Relaxed crystal structures

AgIr(SO4)2 (C2/m), relaxed in r2SCANh:
{"group": "C2/m", "cell": {"a": 7.959, "b": 5.149, "c": 7.339, "beta": 93.15}, "sites": [["Ag", "2a", 0, 0, 0], ["Ir", "2c", 0, 0, 0.5], ["S", "4i", 0.3666, 0, 0.7135], ["O", "4i", 0.2538, 0, 0.5472], ["O", "4i", 0.2885, 0, 0.8848], ["O", "8j", 0.0217, 0.2649, 0.2947]]}

Ag4GaIr3(SO4)8 (P-1), relaxed in r2SCANh:
{"group": "P-1", "cell": {"a": 8.94, "b": 8.964, "c": 9.481, "alpha": 106.25, "beta": 109.72, "gamma": 110.2}, "sites": [["Ag", "2i", 0.2483, 0.7504, 0.9981], ["Ag", "2i", 0.2507, 0.7503, 0.4992], ["Ga", "1a", 0, 0, 0], ["Ir", "1b", 0, 0, 0.5], ["Ir", "1e", 0.5, 0.5, 0], ["Ir", "1h", 0.5, 0.5, 0.5], ["S", "2i", 0.2099, 0.421, 0.1347], ["S", "2i", 0.2099, 0.4217, 0.6354], ["S", "2i", 0.2858, 0.075, 0.8647], ["S", "2i", 0.2889, 0.075, 0.3593], ["O", "2i", 0.0332, 0.2488, 0.5421], ["O", "2i", 0.0491, 0.2392, 0.0226], ["O", "2i", 0.1484, 0.0926, 0.24], ["O", "2i", 0.1491, 0.1024, 0.7517], ["O", "2i", 0.1556, 0.5392, 0.2121], ["O", "2i", 0.1777, 0.561, 0.7124], ["O", "2i", 0.2155, 0.0211, 0.9751], ["O", "2i", 0.2334, 0.0438, 0.4854], ["O", "2i", 0.2616, 0.4495, 0.5062], ["O", "2i", 0.2773, 0.4851, 0.0257], ["O", "2i", 0.3271, 0.9384, 0.287], ["O", "2i", 0.3302, 0.9475, 0.7862], ["O", "2i", 0.3508, 0.3984, 0.748], ["O", "2i", 0.3534, 0.4012, 0.2484], ["O", "2i", 0.4563, 0.2521, 0.9754], ["O", "2i", 0.4637, 0.2496, 0.4539]]}

Ag4Ir3Nb(SO4)8 (C2/m), relaxed in r2SCANh:
{"group": "C2/m", "cell": {"a": 14.708, "b": 10.378, "c": 10.735, "beta": 131.37}, "sites": [["Ag", "4g", 0, 0.2491, 0], ["Ag", "4i", 0.2574, 0, 0.5143], ["Ir", "2c", 0, 0, 0.5], ["Ir", "4e", 0.25, 0.25, 0], ["Nb", "2d", 0, 0.5, 0.5], ["S", "4i", 0.0739, 0, 0.859], ["S", "4i", 0.4204, 0, 0.1242], ["S", "8j", 0.1791, 0.2462, 0.6414], ["O", "4i", 0.052, 0, 0.2224], ["O", "4i", 0.102, 0, 0.75], ["O", "4i", 0.3988, 0, 0.2387], ["O", "4i", 0.4545, 0, 0.7998], ["O", "8j", 0.1168, 0.3599, 0.5271], ["O", "8j", 0.1201, 0.1284, 0.5335], ["O", "8j", 0.1335, 0.1167, 0.9697], ["O", "8j", 0.1399, 0.3828, 0.9851], ["O", "8j", 0.1508, 0.2507, 0.7502], ["O", "8j", 0.1954, 0.2531, 0.2786]]}

Ag4NiIr3(SO4)8 (P-1), relaxed in r2SCANh:
{"group": "P-1", "cell": {"a": 8.94, "b": 8.945, "c": 9.505, "alpha": 106.75, "beta": 109.65, "gamma": 109.64}, "sites": [["Ag", "2i", 0.252, 0.759, 0.0047], ["Ag", "2i", 0.2569, 0.7577, 0.502], ["Ni", "1a", 0, 0, 0], ["Ir", "1b", 0, 0, 0.5], ["Ir", "1e", 0.5, 0.5, 0], ["Ir", "1h", 0.5, 0.5, 0.5], ["S", "2i", 0.2111, 0.4267, 0.1384], ["S", "2i", 0.2128, 0.4242, 0.6368], ["S", "2i", 0.2874, 0.0737, 0.8626], ["S", "2i", 0.288, 0.0781, 0.3648], ["O", "2i", 0.0435, 0.2474, 0.5263], ["O", "2i", 0.0487, 0.2517, 0.0276], ["O", "2i", 0.1499, 0.1038, 0.7517], ["O", "2i", 0.1527, 0.0985, 0.2492], ["O", "2i", 0.1687, 0.5544, 0.7118], ["O", "2i", 0.1704, 0.5549, 0.2255], ["O", "2i", 0.2233, 0.0209, 0.9734], ["O", "2i", 0.2248, 0.0239, 0.4794], ["O", "2i", 0.2775, 0.4739, 0.5194], ["O", "2i", 0.2825, 0.4916, 0.0324], ["O", "2i", 0.3307, 0.9468, 0.7772], ["O", "2i", 0.349, 0.9596, 0.2981], ["O", "2i", 0.3507, 0.3986, 0.7483], ["O", "2i", 0.3532, 0.4001, 0.2498], ["O", "2i", 0.4581, 0.2614, 0.4816], ["O", "2i", 0.4587, 0.2512, 0.9705]]}

Ag4ZrIr3(SO4)8 (P-1), relaxed in r2SCANh:
{"group": "P-1", "cell": {"a": 9.032, "b": 9.275, "c": 9.622, "alpha": 108.08, "beta": 107.62, "gamma": 110.26}, "sites": [["Ag", "2i", 0.2293, 0.7146, 0.9895], ["Ag", "2i", 0.2608, 0.7469, 0.5049], ["Zr", "1a", 0, 0, 0], ["Ir", "1b", 0, 0, 0.5], ["Ir", "1e", 0.5, 0.5, 0], ["Ir", "1h", 0.5, 0.5, 0.5], ["S", "2i", 0.2189, 0.4266, 0.1475], ["S", "2i", 0.2211, 0.417, 0.6398], ["S", "2i", 0.2796, 0.0349, 0.3534], ["S", "2i", 0.2954, 0.0828, 0.8523], ["O", "2i", 0.0497, 0.2532, 0.0441], ["O", "2i", 0.084, 0.2382, 0.5041], ["O", "2i", 0.1421, 0.5048, 0.7177], ["O", "2i", 0.1547, 0.0674, 0.2378], ["O", "2i", 0.1608, 0.1062, 0.7442], ["O", "2i", 0.177, 0.5536, 0.2276], ["O", "2i", 0.177, 0.95, 0.4299], ["O", "2i", 0.2262, 0.0391, 0.9658], ["O", "2i", 0.2766, 0.4676, 0.0275], ["O", "2i", 0.3013, 0.5139, 0.5597], ["O", "2i", 0.3223, 0.9135, 0.2623], ["O", "2i", 0.3352, 0.9531, 0.7742], ["O", "2i", 0.3469, 0.3952, 0.2515], ["O", "2i", 0.3586, 0.3987, 0.7524], ["O", "2i", 0.434, 0.2004, 0.4776], ["O", "2i", 0.4623, 0.2553, 0.958]]}

Ag4ScIr3(SO4)8 (P-1), no spin, relaxed in r2SCANh:
{"group": "P-1", "cell": {"a": 9.001, "b": 8.992, "c": 9.573, "alpha": 106.82, "beta": 109.64, "gamma": 109.63}, "sites": [["Ag", "2i", 0.2542, 0.7551, 1.0105], ["Ag", "2i", 0.2478, 0.748, 0.5001], ["Sc", "1a", 0, 0, 0], ["Ir", "1b", 0, 0, 0.5], ["Ir", "1e", 0.5, 0.5, 0], ["Ir", "1h", 0.5, 0.5, 0.5], ["S", "2i", 0.2151, 0.4316, 0.1405], ["S", "2i", 0.2155, 0.426, 0.6392], ["S", "2i", 0.294, 0.0753, 0.3717], ["S", "2i", 0.2913, 0.0752, 0.8597], ["O", "2i", 0.0502, 0.2557, 0.0296], ["O", "2i", 0.0542, 0.2472, 0.5173], ["O", "2i", 0.1611, 0.5426, 0.719], ["O", "2i", 0.1573, 0.0919, 0.2502], ["O", "2i", 0.1524, 0.1017, 0.75], ["O", "2i", 0.1718, 0.5589, 0.2217], ["O", "2i", 0.2169, 1.006, 0.4708], ["O", "2i", 0.2264, 0.0243, 0.9715], ["O", "2i", 0.2831, 0.4886, 0.0312], ["O", "2i", 0.2891, 0.4984, 0.5392], ["O", "2i", 0.3539, 0.959, 0.3004], ["O", "2i", 0.3347, 0.9478, 0.7789], ["O", "2i", 0.3492, 0.4, 0.2501], ["O", "2i", 0.3513, 0.3975, 0.7495], ["O", "2i", 0.4524, 0.2562, 0.4886], ["O", "2i", 0.4598, 0.2518, 0.968]]}

Ag4Ir3Re(SO4)8 (P-1), relaxed in r2SCAN:
{"group": "P-1", "cell": {"a": 8.981, "b": 8.993, "c": 9.53, "alpha": 106.16, "beta": 110.16, "gamma": 109.74}, "sites": [["Ag", "2i", 0.2485, 0.748, 0.4966], ["Ag", "2i", 0.2514, 0.7516, 0.9999], ["Ir", "1a", 0, 0, 0], ["Ir", "1b", 0, 0, 0.5], ["Ir", "1e", 0.5, 0.5, 0], ["Re", "1h", 0.5, 0.5, 0.5], ["S", "2i", 0.2069, 0.4225, 0.1313], ["S", "2i", 0.2085, 0.4243, 0.6361], ["S", "2i", 0.2883, 0.0725, 0.364], ["S", "2i", 0.2897, 0.0768, 0.8645], ["O", "2i", 0.034, 0.2469, 0.031], ["O", "2i", 0.0398, 0.2465, 0.5241], ["O", "2i", 0.1487, 0.1024, 0.7528], ["O", "2i", 0.1495, 0.101, 0.2528], ["O", "2i", 0.1613, 0.5488, 0.7151], ["O", "2i", 0.1666, 0.5551, 0.2079], ["O", "2i", 0.2226, 0.0145, 0.4759], ["O", "2i", 0.2327, 0.036, 0.9871], ["O", "2i", 0.2662, 0.4644, 0.0107], ["O", "2i", 0.2743, 0.4821, 0.524], ["O", "2i", 0.3284, 0.9436, 0.7867], ["O", "2i", 0.3354, 0.948, 0.2851], ["O", "2i", 0.3477, 0.3987, 0.2457], ["O", "2i", 0.3495, 0.398, 0.7472], ["O", "2i", 0.4569, 0.2506, 0.4761], ["O", "2i", 0.4639, 0.2518, 0.9655]]}

Ag4CuIr3(SO4)8 (P-1), relaxed in r2SCAN:
{"group": "P-1", "cell": {"a": 8.921, "b": 9.007, "c": 9.461, "alpha": 106.57, "beta": 109.9, "gamma": 109.32}, "sites": [["Ag", "2i", 0.2485, 0.7562, 0.0027], ["Ag", "2i", 0.263, 0.7638, 0.5098], ["Cu", "1a", 0, 0, 0], ["Ir", "1b", 0, 0, 0.5], ["Ir", "1e", 0.5, 0.5, 0], ["Ir", "1h", 0.5, 0.5, 0.5], ["S", "2i", 0.2085, 0.4224, 0.6342], ["S", "2i", 0.2131, 0.4404, 0.1405], ["S", "2i", 0.2864, 0.0781, 0.8683], ["S", "2i", 0.2872, 0.0777, 0.3614], ["O", "2i", 0.0416, 0.2437, 0.5185], ["O", "2i", 0.0483, 0.2731, 0.0214], ["O", "2i", 0.1482, 0.0977, 0.2447], ["O", "2i", 0.1502, 0.1082, 0.7539], ["O", "2i", 0.157, 0.5449, 0.7109], ["O", "2i", 0.1795, 0.5731, 0.2315], ["O", "2i", 0.2143, 0.013, 0.9715], ["O", "2i", 0.222, 0.0191, 0.4754], ["O", "2i", 0.2767, 0.4817, 0.5231], ["O", "2i", 0.2933, 0.511, 0.038], ["O", "2i", 0.3416, 0.9605, 0.7874], ["O", "2i", 0.3474, 0.3951, 0.7471], ["O", "2i", 0.3468, 0.9585, 0.2925], ["O", "2i", 0.3488, 0.4028, 0.2477], ["O", "2i", 0.452, 0.2573, 0.9878], ["O", "2i", 0.4549, 0.2571, 0.4778]]}

Ag4CrIr3(SO4)8 (P-1), relaxed in r2SCANh:
{"group": "P-1", "cell": {"a": 8.942, "b": 8.965, "c": 9.49, "alpha": 106.33, "beta": 109.7, "gamma": 110.08}, "sites": [["Ag", "2i", 0.2487, 0.7511, 0.999], ["Ag", "2i", 0.2505, 0.7502, 0.4992], ["Cr", "1a", 0, 0, 0], ["Ir", "1b", 0, 0, 0.5], ["Ir", "1e", 0.5, 0.5, 0], ["Ir", "1h", 0.5, 0.5, 0.5], ["S", "2i", 0.2102, 0.422, 0.6358], ["S", "2i", 0.2107, 0.4222, 0.1353], ["S", "2i", 0.2864, 0.0751, 0.8641], ["S", "2i", 0.2896, 0.0752, 0.3606], ["O", "2i", 0.034, 0.249, 0.5418], ["O", "2i", 0.0496, 0.241, 0.0234], ["O", "2i", 0.1494, 0.0931, 0.2417], ["O", "2i", 0.1494, 0.1022, 0.7514], ["O", "2i", 0.1567, 0.5409, 0.2128], ["O", "2i", 0.1772, 0.5607, 0.7131], ["O", "2i", 0.2166, 0.0211, 0.9746], ["O", "2i", 0.2334, 0.0431, 0.4859], ["O", "2i", 0.2625, 0.4512, 0.5074], ["O", "2i", 0.278, 0.4859, 0.0264], ["O", "2i", 0.3284, 0.9391, 0.2882], ["O", "2i", 0.3313, 0.9477, 0.7857], ["O", "2i", 0.3509, 0.3985, 0.7482], ["O", "2i", 0.3535, 0.4016, 0.2487], ["O", "2i", 0.4564, 0.2521, 0.9747], ["O", "2i", 0.4639, 0.25, 0.4557]]}

Ag4Ir3W(SO4)8 (P-1), relaxed in r2SCANh:
{"group": "P-1", "cell": {"a": 9, "b": 9.005, "c": 9.543, "alpha": 106.52, "beta": 109.72, "gamma": 109.91}, "sites": [["Ag", "2i", 0.2467, 0.7474, 0.4914], ["Ag", "2i", 0.2518, 0.7517, 0], ["Ir", "1a", 0, 0, 0], ["Ir", "1b", 0, 0, 0.5], ["Ir", "1e", 0.5, 0.5, 0], ["W", "1h", 0.5, 0.5, 0.5], ["S", "2i", 0.2062, 0.4228, 0.128], ["S", "2i", 0.2077, 0.4239, 0.639], ["S", "2i", 0.286, 0.0746, 0.8619], ["S", "2i", 0.2866, 0.0701, 0.3609], ["O", "2i", 0.0371, 0.2479, 0.5363], ["O", "2i", 0.0446, 0.2432, 0.0118], ["O", "2i", 0.149, 0.102, 0.7511], ["O", "2i", 0.1513, 0.1001, 0.2508], ["O", "2i", 0.1506, 0.5408, 0.203], ["O", "2i", 0.1672, 0.5539, 0.7186], ["O", "2i", 0.2144, 0.006, 0.9654], ["O", "2i", 0.2251, 0.0254, 0.4787], ["O", "2i", 0.2667, 0.4685, 0.5206], ["O", "2i", 0.2803, 0.4903, 0.0257], ["O", "2i", 0.3238, 0.937, 0.2812], ["O", "2i", 0.3383, 0.9561, 0.7825], ["O", "2i", 0.3432, 0.4013, 0.2444], ["O", "2i", 0.349, 0.3999, 0.7491], ["O", "2i", 0.4495, 0.2531, 0.9805], ["O", "2i", 0.4576, 0.2441, 0.4652]]}

Ag4Ir3V(SO4)8 (P-1), relaxed in r2SCANh:
{"group": "P-1", "cell": {"a": 8.955, "b": 8.978, "c": 9.515, "alpha": 106.69, "beta": 109.34, "gamma": 110.04}, "sites": [["Ag", "2i", 0.2482, 0.7464, 0.4954], ["Ag", "2i", 0.2493, 0.7491, 0.0005], ["Ir", "1a", 0, 0, 0], ["Ir", "1b", 0, 0, 0.5], ["Ir", "1e", 0.5, 0.5, 0], ["V", "1h", 0.5, 0.5, 0.5], ["S", "2i", 0.2079, 0.4242, 0.1355], ["S", "2i", 0.2137, 0.4254, 0.638], ["S", "2i", 0.2878, 0.0761, 0.3624], ["S", "2i", 0.2879, 0.0766, 0.8612], ["O", "2i", 0.0351, 0.2485, 0.0378], ["O", "2i", 0.044, 0.2487, 0.5292], ["O", "2i", 0.1474, 0.099, 0.2506], ["O", "2i", 0.1482, 0.1014, 0.751], ["O", "2i", 0.1663, 0.5585, 0.208], ["O", "2i", 0.1702, 0.5542, 0.7166], ["O", "2i", 0.2205, 0.014, 0.4714], ["O", "2i", 0.234, 0.043, 0.9873], ["O", "2i", 0.2667, 0.4607, 0.0129], ["O", "2i", 0.2814, 0.4763, 0.5254], ["O", "2i", 0.3214, 0.9392, 0.7815], ["O", "2i", 0.3408, 0.9565, 0.2843], ["O", "2i", 0.3465, 0.4072, 0.2539], ["O", "2i", 0.3512, 0.3992, 0.7495], ["O", "2i", 0.4495, 0.2569, 0.4747], ["O", "2i", 0.463, 0.2499, 0.9574]]}

Ag4MnIr3(SO4)8 (P-1), relaxed in r2SCANh:
{"group": "P-1", "cell": {"a": 8.956, "b": 9.014, "c": 9.478, "alpha": 106.42, "beta": 109.6, "gamma": 110.1}, "sites": [["Ag", "2i", 0.2438, 0.7454, 0.9982], ["Ag", "2i", 0.2527, 0.7537, 0.5078], ["Mn", "1a", 0, 0, 0], ["Ir", "1b", 0, 0, 0.5], ["Ir", "1e", 0.5, 0.5, 0], ["Ir", "1h", 0.5, 0.5, 0.5], ["S", "2i", 0.2127, 0.4234, 0.6348], ["S", "2i", 0.2129, 0.434, 0.1407], ["S", "2i", 0.2838, 0.0719, 0.3587], ["S", "2i", 0.2862, 0.0788, 0.8666], ["O", "2i", 0.0447, 0.2619, 0.0305], ["O", "2i", 0.0583, 0.2428, 0.5046], ["O", "2i", 0.1436, 0.089, 0.2373], ["O", "2i", 0.1469, 0.5296, 0.7102], ["O", "2i", 0.1532, 0.1069, 0.7516], ["O", "2i", 0.1786, 0.5665, 0.2276], ["O", "2i", 0.2026, 0.9883, 0.4505], ["O", "2i", 0.2146, 0.0302, 0.9786], ["O", "2i", 0.2826, 0.492, 0.0302], ["O", "2i", 0.2935, 0.5085, 0.5433], ["O", "2i", 0.3274, 0.947, 0.7911], ["O", "2i", 0.3484, 0.3967, 0.7484], ["O", "2i", 0.348, 0.4005, 0.2488], ["O", "2i", 0.3532, 0.9678, 0.2868], ["O", "2i", 0.4344, 0.2534, 0.4853], ["O", "2i", 0.4574, 0.2533, 0.9763]]}

Ag4TiIr3(SO4)8 (P-1), relaxed in r2SCANh:
{"group": "P-1", "cell": {"a": 8.961, "b": 8.967, "c": 9.544, "alpha": 106.69, "beta": 109.79, "gamma": 109.42}, "sites": [["Ag", "2i", 0.2495, 0.7493, 0.4999], ["Ag", "2i", 0.2504, 0.7536, 0.0034], ["Ti", "1a", 0, 0, 0], ["Ir", "1b", 0, 0, 0.5], ["Ir", "1e", 0.5, 0.5, 0], ["Ir", "1h", 0.5, 0.5, 0.5], ["S", "2i", 0.2121, 0.4243, 0.6378], ["S", "2i", 0.2143, 0.4275, 0.1382], ["S", "2i", 0.2893, 0.0759, 0.8617], ["S", "2i", 0.2911, 0.076, 0.3656], ["O", "2i", 0.0409, 0.2494, 0.5334], ["O", "2i", 0.0527, 0.2485, 0.0269], ["O", "2i", 0.151, 0.1031, 0.7505], ["O", "2i", 0.1523, 0.097, 0.249], ["O", "2i", 0.1639, 0.5495, 0.2173], ["O", "2i", 0.1714, 0.5556, 0.7174], ["O", "2i", 0.2223, 0.0248, 0.9733], ["O", "2i", 0.2278, 0.0281, 0.4811], ["O", "2i", 0.2722, 0.4705, 0.5197], ["O", "2i", 0.2806, 0.4878, 0.0288], ["O", "2i", 0.333, 0.9475, 0.7822], ["O", "2i", 0.3358, 0.946, 0.29], ["O", "2i", 0.3511, 0.398, 0.7486], ["O", "2i", 0.3541, 0.4021, 0.2496], ["O", "2i", 0.4581, 0.2518, 0.9708], ["O", "2i", 0.4606, 0.2519, 0.4692]]}
